Relaxed structures from a DFT study of CH3CH(CH2)NC(CH3)NC(CH2)CH3 adsorbed on Cu(111)

They can include metastable forms and reference structures, such as a clean host or a free molecule. Learned potentials proposed many of the starting structures, and made any amorphous part.

A slab (C8Cu100H14N2), relaxed in rev-vdW-DF2 with the first 50 atoms held:
124
Lattice="12.7551 0 0 -6.3776 11.0463 0 0 0 25" pbc="T T F"
Cu 1.275 0.736 6
Cu 3.826 0.736 6
Cu 6.378 0.736 6
Cu 8.929 0.736 6
Cu 11.48 0.736 6
Cu 0 2.946 6
Cu 2.551 2.946 6
Cu 5.102 2.946 6
Cu 7.653 2.946 6
Cu 10.204 2.946 6
Cu -1.276 5.155 6
Cu 1.275 5.155 6
Cu 3.826 5.155 6
Cu 6.378 5.155 6
Cu 8.929 5.155 6
Cu -2.551 7.364 6
Cu 0 7.364 6
Cu 2.551 7.364 6
Cu 5.102 7.364 6
Cu 7.653 7.364 6
Cu -3.827 9.573 6
Cu -1.276 9.573 6
Cu 1.275 9.573 6
Cu 3.826 9.573 6
Cu 6.378 9.573 6
Cu 0 0 8.083
Cu 2.551 0 8.083
Cu 5.102 0 8.083
Cu 7.653 0 8.083
Cu 10.204 0 8.083
Cu -1.276 2.209 8.083
Cu 1.276 2.209 8.083
Cu 3.826 2.209 8.083
Cu 6.378 2.209 8.083
Cu 8.929 2.209 8.083
Cu -2.551 4.418 8.083
Cu 0 4.418 8.083
Cu 2.551 4.418 8.083
Cu 5.102 4.418 8.083
Cu 7.653 4.418 8.083
Cu -3.827 6.628 8.083
Cu -1.276 6.628 8.083
Cu 1.275 6.628 8.083
Cu 3.826 6.628 8.083
Cu 6.378 6.628 8.083
Cu -5.102 8.837 8.083
Cu -2.551 8.837 8.083
Cu 0 8.837 8.083
Cu 2.551 8.837 8.083
Cu 5.102 8.837 8.083
Cu 7.642 1.482 10.14
Cu 10.195 1.481 10.138
Cu -1.279 3.689 10.134
Cu 8.923 3.693 10.138
Cu -2.555 5.899 10.146
Cu -0.003 5.893 10.148
Cu 2.552 5.891 10.145
Cu -3.824 8.102 10.133
Cu -1.277 8.111 10.146
Cu 3.818 8.095 10.146
Cu 6.377 8.093 10.136
Cu -0.004 10.316 10.143
Cu 2.541 10.31 10.148
Cu 5.087 10.31 10.139
Cu 0.009 1.459 10.176
Cu 2.538 1.458 10.197
Cu 5.088 1.499 10.197
Cu 1.291 3.67 10.163
Cu 3.832 3.67 10.172
Cu 6.36 3.695 10.188
Cu 5.115 5.879 10.159
Cu 7.637 5.879 10.156
Cu 1.267 8.103 10.151
Cu -5.108 10.322 10.154
Cu -2.548 10.351 10.18
Cu 6.4 0.722 12.195
Cu 8.918 0.729 12.209
Cu 11.415 0.732 12.195
Cu 2.524 2.939 12.231
Cu 7.698 2.944 12.173
Cu -0.038 2.959 12.177
Cu 10.207 2.952 12.207
Cu -1.278 5.165 12.215
Cu 1.263 5.157 12.213
Cu 3.797 5.182 12.184
Cu 8.953 5.165 12.198
Cu -2.547 7.37 12.21
Cu -0.008 7.365 12.217
Cu 2.531 7.366 12.214
Cu 5.078 7.378 12.187
Cu 7.663 7.389 12.178
Cu 6.32 9.539 12.175
Cu -3.828 9.551 12.163
Cu -1.271 9.576 12.216
Cu 1.264 9.569 12.219
Cu 3.796 9.567 12.216
Cu 1.167 0.666 12.312
Cu 3.833 0.737 12.32
Cu 5.143 2.99 12.285
Cu 6.419 5.213 12.346
N 3.147 1.699 14.049
N 4.95 3.116 14.25
H -4.079 10.223 14.315
H 7.742 2.899 14.365
C 6.201 5.248 14.351
C -4.851 10.995 14.421
C 1.907 1.271 14.552
H 5.371 5.944 14.553
C 4.002 2.429 14.838
H 7.113 5.699 14.772
H -5.82 10.674 14.806
H 1.201 3.292 14.912
H -0.057 2.033 15.007
C 5.92 3.904 15.027
C 0.994 2.262 15.236
C 7.186 3.096 15.304
H 6.96 2.117 15.754
H 7.859 3.653 15.973
H 5.464 4.146 16.006
H 1.11 2.206 16.33
C 3.876 2.334 16.34
H 3.275 1.462 16.622
H 4.864 2.231 16.804
H 3.402 3.235 16.761

A slab (C8Cu100H14N2), relaxed in rev-vdW-DF2 with the first 50 atoms held:
124
Lattice="12.7551 0 0 -6.3776 11.0463 0 0 0 25" pbc="T T F"
Cu 1.275 0.736 6
Cu 3.826 0.736 6
Cu 6.378 0.736 6
Cu 8.929 0.736 6
Cu 11.48 0.736 6
Cu 0 2.946 6
Cu 2.551 2.946 6
Cu 5.102 2.946 6
Cu 7.653 2.946 6
Cu 10.204 2.946 6
Cu -1.276 5.155 6
Cu 1.275 5.155 6
Cu 3.826 5.155 6
Cu 6.378 5.155 6
Cu 8.929 5.155 6
Cu -2.551 7.364 6
Cu 0 7.364 6
Cu 2.551 7.364 6
Cu 5.102 7.364 6
Cu 7.653 7.364 6
Cu -3.827 9.573 6
Cu -1.276 9.573 6
Cu 1.275 9.573 6
Cu 3.826 9.573 6
Cu 6.378 9.573 6
Cu 0 0 8.083
Cu 2.551 0 8.083
Cu 5.102 0 8.083
Cu 7.653 0 8.083
Cu 10.204 0 8.083
Cu -1.276 2.209 8.083
Cu 1.276 2.209 8.083
Cu 3.826 2.209 8.083
Cu 6.378 2.209 8.083
Cu 8.929 2.209 8.083
Cu -2.551 4.418 8.083
Cu 0 4.418 8.083
Cu 2.551 4.418 8.083
Cu 5.102 4.418 8.083
Cu 7.653 4.418 8.083
Cu -3.827 6.628 8.083
Cu -1.276 6.628 8.083
Cu 1.275 6.628 8.083
Cu 3.826 6.628 8.083
Cu 6.378 6.628 8.083
Cu -5.102 8.837 8.083
Cu -2.551 8.837 8.083
Cu 0 8.837 8.083
Cu 2.551 8.837 8.083
Cu 5.102 8.837 8.083
Cu -0.001 1.474 10.143
Cu 7.648 1.474 10.138
Cu 10.201 1.472 10.149
Cu -1.281 3.68 10.142
Cu 3.823 3.691 10.147
Cu 8.925 3.678 10.135
Cu -0.009 5.889 10.136
Cu 2.54 5.9 10.142
Cu 5.104 5.901 10.133
Cu 7.658 5.89 10.13
Cu 1.265 8.106 10.143
Cu 3.821 8.113 10.147
Cu 6.385 8.11 10.147
Cu -0.012 10.311 10.136
Cu 2.547 10.313 10.149
Cu 5.101 10.316 10.147
Cu 2.568 1.475 10.187
Cu 5.083 1.483 10.19
Cu 1.292 3.674 10.171
Cu 6.346 3.665 10.17
Cu -2.557 5.903 10.16
Cu -3.817 8.119 10.19
Cu -1.31 8.086 10.175
Cu -5.078 10.304 10.18
Cu -2.562 10.326 10.181
Cu 6.409 0.739 12.18
Cu 8.927 0.741 12.216
Cu 11.467 0.745 12.217
Cu 1.234 0.769 12.196
Cu 7.636 2.942 12.196
Cu 10.197 2.938 12.213
Cu -0.006 2.953 12.214
Cu -1.262 5.128 12.199
Cu 8.912 5.101 12.177
Cu 1.261 5.183 12.202
Cu 3.818 5.24 12.162
Cu 6.371 5.174 12.176
Cu 0 7.352 12.199
Cu 2.539 7.391 12.215
Cu 5.094 7.393 12.208
Cu 7.621 7.352 12.178
Cu -1.235 9.556 12.16
Cu 1.278 9.576 12.215
Cu 3.817 9.588 12.217
Cu 6.355 9.589 12.207
Cu 3.853 0.733 12.293
Cu 2.554 2.988 12.253
Cu 5.049 3.022 12.32
Cu -2.581 7.283 12.318
Cu -3.85 9.609 12.313
C 3.981 3.089 14.119
H 2.882 3.278 14.206
H 8.036 7.355 14.213
N -3.114 9.472 14.205
N 3.907 0.634 14.275
C -3.64 7.134 14.287
H 6.413 1.719 14.509
H 4.428 3.99 14.571
C -2.804 8.204 14.629
H -3.399 6.145 14.68
C -2.749 10.577 14.925
C 4.294 1.861 14.98
H -1.153 6.939 15.168
H -0.761 8.678 15.188
C 5.766 1.808 15.4
C -1.542 7.937 15.414
H 3.686 1.951 15.904
H 6.044 2.732 15.929
H 5.976 0.952 16.056
C -2.823 10.511 16.433
H -1.742 7.953 16.498
H 3.014 0.341 16.818
H -3.363 9.613 16.752
H -1.828 10.512 16.9

A slab (C8Cu100H14N2), relaxed in rev-vdW-DF2 with the first 50 atoms held:
124
Lattice="12.7551 0 0 -6.3776 11.0463 0 0 0 25" pbc="T T F"
Cu 1.275 0.736 6
Cu 3.826 0.736 6
Cu 6.378 0.736 6
Cu 8.929 0.736 6
Cu 11.48 0.736 6
Cu 0 2.946 6
Cu 2.551 2.946 6
Cu 5.102 2.946 6
Cu 7.653 2.946 6
Cu 10.204 2.946 6
Cu -1.276 5.155 6
Cu 1.275 5.155 6
Cu 3.826 5.155 6
Cu 6.378 5.155 6
Cu 8.929 5.155 6
Cu -2.551 7.364 6
Cu 0 7.364 6
Cu 2.551 7.364 6
Cu 5.102 7.364 6
Cu 7.653 7.364 6
Cu -3.827 9.573 6
Cu -1.276 9.573 6
Cu 1.275 9.573 6
Cu 3.826 9.573 6
Cu 6.378 9.573 6
Cu 0 0 8.083
Cu 2.551 0 8.083
Cu 5.102 0 8.083
Cu 7.653 0 8.083
Cu 10.204 0 8.083
Cu -1.276 2.209 8.083
Cu 1.276 2.209 8.083
Cu 3.826 2.209 8.083
Cu 6.378 2.209 8.083
Cu 8.929 2.209 8.083
Cu -2.551 4.418 8.083
Cu 0 4.418 8.083
Cu 2.551 4.418 8.083
Cu 5.102 4.418 8.083
Cu 7.653 4.418 8.083
Cu -3.827 6.628 8.083
Cu -1.276 6.628 8.083
Cu 1.275 6.628 8.083
Cu 3.826 6.628 8.083
Cu 6.378 6.628 8.083
Cu -5.102 8.837 8.083
Cu -2.551 8.837 8.083
Cu 0 8.837 8.083
Cu 2.551 8.837 8.083
Cu 5.102 8.837 8.083
Cu 10.199 1.479 10.139
Cu -1.272 3.686 10.149
Cu 6.376 3.686 10.136
Cu 8.923 3.688 10.134
Cu -2.562 5.898 10.133
Cu -0.001 5.877 10.142
Cu 5.094 5.895 10.138
Cu 7.648 5.901 10.144
Cu -3.837 8.111 10.142
Cu -1.29 8.11 10.142
Cu 1.267 8.095 10.14
Cu 3.824 8.097 10.144
Cu 6.372 8.107 10.149
Cu -5.109 10.321 10.141
Cu 2.554 10.313 10.143
Cu 5.1 10.314 10.145
Cu 5.103 1.449 10.195
Cu -0.005 1.501 10.169
Cu 2.56 1.488 10.203
Cu 7.632 1.462 10.181
Cu 1.292 3.671 10.189
Cu 3.809 3.672 10.158
Cu 2.516 5.875 10.179
Cu -2.56 10.343 10.189
Cu -0.001 10.315 10.151
Cu 1.227 0.719 12.195
Cu 8.961 0.735 12.204
Cu 11.466 0.743 12.21
Cu 5.152 2.971 12.16
Cu 7.662 2.951 12.195
Cu 10.176 2.952 12.196
Cu -1.352 5.194 12.169
Cu 3.844 5.184 12.176
Cu 6.379 5.168 12.208
Cu 8.903 5.164 12.211
Cu -2.581 7.376 12.204
Cu -0.013 7.368 12.174
Cu 2.544 7.358 12.2
Cu 5.098 7.371 12.211
Cu 7.637 7.368 12.217
Cu -1.275 9.547 12.186
Cu 1.322 9.54 12.176
Cu -3.862 9.564 12.204
Cu 3.836 9.571 12.215
Cu 6.361 9.571 12.215
Cu 3.786 0.731 12.321
Cu 6.436 0.672 12.309
Cu -0.03 2.968 12.252
Cu 2.578 2.966 12.298
Cu 1.194 5.147 12.321
C 0.62 4.257 14.121
N 4.26 1.265 14.223
H -0.091 3.396 14.2
H -1.108 9.854 14.202
N 2.699 2.956 14.288
C -0.369 10.672 14.276
H 3.038 5.66 14.493
C 5.511 0.885 14.636
H 0.06 5.09 14.577
H 0.606 10.374 14.665
C 3.502 2.152 14.94
C 1.838 3.914 14.986
H 7.443 1.661 15.161
H 6.141 2.879 15.215
C 6.389 1.828 15.423
C 2.629 5.161 15.391
H 1.455 3.446 15.915
H 1.973 5.879 15.906
H 3.471 4.917 16.054
C 3.524 2.064 16.448
H 6.288 1.647 16.505
H 4.021 1.143 16.773
H 2.495 2.049 16.836
H 4.032 2.923 16.908

A slab (C8Cu100H14N2), relaxed in rev-vdW-DF2 with the first 50 atoms held:
124
Lattice="12.7551 0 0 -6.3776 11.0463 0 0 0 25" pbc="T T F"
Cu 1.275 0.736 6
Cu 3.826 0.736 6
Cu 6.378 0.736 6
Cu 8.929 0.736 6
Cu 11.48 0.736 6
Cu 0 2.946 6
Cu 2.551 2.946 6
Cu 5.102 2.946 6
Cu 7.653 2.946 6
Cu 10.204 2.946 6
Cu -1.276 5.155 6
Cu 1.275 5.155 6
Cu 3.826 5.155 6
Cu 6.378 5.155 6
Cu 8.929 5.155 6
Cu -2.551 7.364 6
Cu 0 7.364 6
Cu 2.551 7.364 6
Cu 5.102 7.364 6
Cu 7.653 7.364 6
Cu -3.827 9.573 6
Cu -1.276 9.573 6
Cu 1.275 9.573 6
Cu 3.826 9.573 6
Cu 6.378 9.573 6
Cu 0 0 8.083
Cu 2.551 0 8.083
Cu 5.102 0 8.083
Cu 7.653 0 8.083
Cu 10.204 0 8.083
Cu -1.276 2.209 8.083
Cu 1.276 2.209 8.083
Cu 3.826 2.209 8.083
Cu 6.378 2.209 8.083
Cu 8.929 2.209 8.083
Cu -2.551 4.418 8.083
Cu 0 4.418 8.083
Cu 2.551 4.418 8.083
Cu 5.102 4.418 8.083
Cu 7.653 4.418 8.083
Cu -3.827 6.628 8.083
Cu -1.276 6.628 8.083
Cu 1.275 6.628 8.083
Cu 3.826 6.628 8.083
Cu 6.378 6.628 8.083
Cu -5.102 8.837 8.083
Cu -2.551 8.837 8.083
Cu 0 8.837 8.083
Cu 2.551 8.837 8.083
Cu 5.102 8.837 8.083
Cu -0.008 1.469 10.129
Cu 5.095 1.473 10.136
Cu 7.638 1.476 10.143
Cu 10.189 1.475 10.139
Cu 8.921 3.694 10.14
Cu -2.546 5.897 10.143
Cu -3.818 8.109 10.143
Cu 1.264 8.1 10.143
Cu 3.814 8.097 10.128
Cu 6.392 8.108 10.123
Cu -2.551 10.316 10.147
Cu 2.537 10.31 10.146
Cu 5.099 10.308 10.141
Cu 2.541 1.507 10.191
Cu -1.272 3.672 10.153
Cu 1.26 3.678 10.201
Cu 3.801 3.691 10.178
Cu 6.367 3.707 10.162
Cu 0.031 5.868 10.197
Cu 2.545 5.872 10.184
Cu 5.101 5.884 10.17
Cu 7.645 5.897 10.165
Cu -1.272 8.096 10.153
Cu -5.098 10.333 10.16
Cu -0.009 10.31 10.153
Cu 5.118 7.44 12.136
Cu 1.244 0.74 12.228
Cu 3.823 0.734 12.214
Cu 6.362 0.73 12.217
Cu 8.89 0.731 12.212
Cu 11.407 0.699 12.175
Cu -0.109 2.858 12.237
Cu 5.107 2.916 12.166
Cu 7.643 2.939 12.194
Cu 10.139 2.947 12.193
Cu -1.292 5.152 12.197
Cu 3.871 5.211 12.222
Cu 8.948 5.169 12.211
Cu -2.55 7.375 12.217
Cu 0.001 7.353 12.224
Cu 2.533 7.394 12.184
Cu 7.669 7.4 12.198
Cu -3.829 9.591 12.216
Cu -1.284 9.569 12.219
Cu 1.253 9.572 12.216
Cu 3.799 9.578 12.203
Cu 6.375 9.586 12.197
Cu 2.54 2.948 12.316
Cu 6.445 5.184 12.29
Cu 1.275 5.117 12.364
C 0.232 2.126 14.11
N 1.967 3.913 14.127
H 0.87 1.225 14.246
N 3.981 5.024 14.174
H -0.714 4.72 14.49
H 4.626 7.624 14.531
H -0.741 1.857 14.551
H 6.299 3.758 14.563
C 3.018 4.398 14.831
C 6.297 4.821 14.813
C 5.149 5.545 14.78
C 0.868 3.278 14.893
H 7.211 5.246 15.231
C 5.049 6.948 15.298
C -0.165 4.307 15.357
H 6.026 7.338 15.613
H 1.3 2.819 15.801
H 0.31 5.154 15.875
H -0.898 3.843 16.035
H 4.352 6.983 16.153
C 3.15 4.185 16.319
H 3.201 3.108 16.545
H 4.067 4.647 16.698
H 2.29 4.596 16.865
